Relaxed crystal structures

Lu2CI2 (R-3m), relaxed in rev-vdW-DF2:
{"group": "R-3m", "cell": {"a": 3.758, "c": 30.855}, "sites": [["Lu", "6c", 0, 0, 0.3739], ["C", "3a", 0, 0, 0], ["I", "6c", 0, 0, 0.2238]]}

Y2GeI2 (R-3m), relaxed in rev-vdW-DF2:
{"group": "R-3m", "cell": {"a": 4.2, "c": 31.52}, "sites": [["Y", "6c", 0, 0, 0.3826], ["Ge", "3a", 0, 0, 0], ["I", "6c", 0, 0, 0.2206]]}

La2SnI2 (R-3m), relaxed in rev-vdW-DF2:
{"group": "R-3m", "cell": {"a": 4.597, "c": 32.477}, "sites": [["La", "6c", 0, 0, 0.3889], ["Sn", "3a", 0, 0, 0], ["I", "6c", 0, 0, 0.2172]]}

La2GeBr2 (R-3m), relaxed in rev-vdW-DF2:
{"group": "R-3m", "cell": {"a": 4.391, "c": 29.812}, "sites": [["La", "6c", 0, 0, 0.3906], ["Ge", "3a", 0, 0, 0], ["Br", "6c", 0, 0, 0.2169]]}

La2CI2 (R-3m), relaxed in rev-vdW-DF2:
{"group": "R-3m", "cell": {"a": 4.084, "c": 32.342}, "sites": [["La", "6c", 0, 0, 0.3778], ["C", "3a", 0, 0, 0], ["I", "6c", 0, 0, 0.2191]]}

Ac2SnI2 (R-3m), relaxed in rev-vdW-DF2:
{"group": "R-3m", "cell": {"a": 4.793, "c": 32.802}, "sites": [["Ac", "6c", 0, 0, 0.3893], ["Sn", "3a", 0, 0, 0], ["I", "6c", 0, 0, 0.2158]]}

La2GeI2 (P-3m1), relaxed in rev-vdW-DF2:
{"group": "P-3m1", "cell": {"a": 4.452, "c": 10.856}, "sites": [["La", "2d", "1/3", "2/3", 0.155], ["Ge", "1a", 0, 0, 0], ["I", "2d", "1/3", "2/3", 0.6556]]}

PbLa2I2 (R-3m), relaxed in rev-vdW-DF2:
{"group": "R-3m", "cell": {"a": 4.628, "c": 32.414}, "sites": [["La", "6c", 0, 0, 0.3894], ["Pb", "3a", 0, 0, 0], ["I", "6c", 0, 0, 0.2172]]}
